Relaxed crystal structures

Nb54F (P-4m2), no spin, relaxed in r2SCAN:
{"group": "P-4m2", "cell": {"a": 9.97, "c": 9.921}, "sites": [["F", "1a", 0, 0, 0], ["Nb", "4j", 0.1925, 0, 0.0923], ["Nb", "4j", 0.1673, 0, 0.4167], ["Nb", "4j", 0.1723, 0, 0.7429], ["Nb", "2g", 0, 0.5, 0.9157], ["Nb", "2g", 0, 0.5, 0.5808], ["Nb", "2g", 0, 0.5, 0.2482], ["Nb", "8l", 0.1673, 0.3351, 0.0837], ["Nb", "8l", 0.1649, 0.3336, 0.4167], ["Nb", "8l", 0.1687, 0.3368, 0.7459], ["Nb", "4k", 0.3342, 0.5, 0.9168], ["Nb", "4k", 0.331, 0.5, 0.5847], ["Nb", "4k", 0.3328, 0.5, 0.2481]]}
